Relaxed crystal structures

Zn2WO4 (C2/c), relaxed in PBE0:
{"group": "C2/c", "cell": {"a": 7.987, "b": 11.007, "c": 4.792, "beta": 115.25}, "sites": [["Zn", "8f", 0.1445, 0.1191, 0.4682], ["W", "4e", 0, 0.6018, 0.25], ["O", "8f", 0.1504, 0.4506, 0.1562], ["O", "8f", 0.1487, 0.2972, 0.677]]}
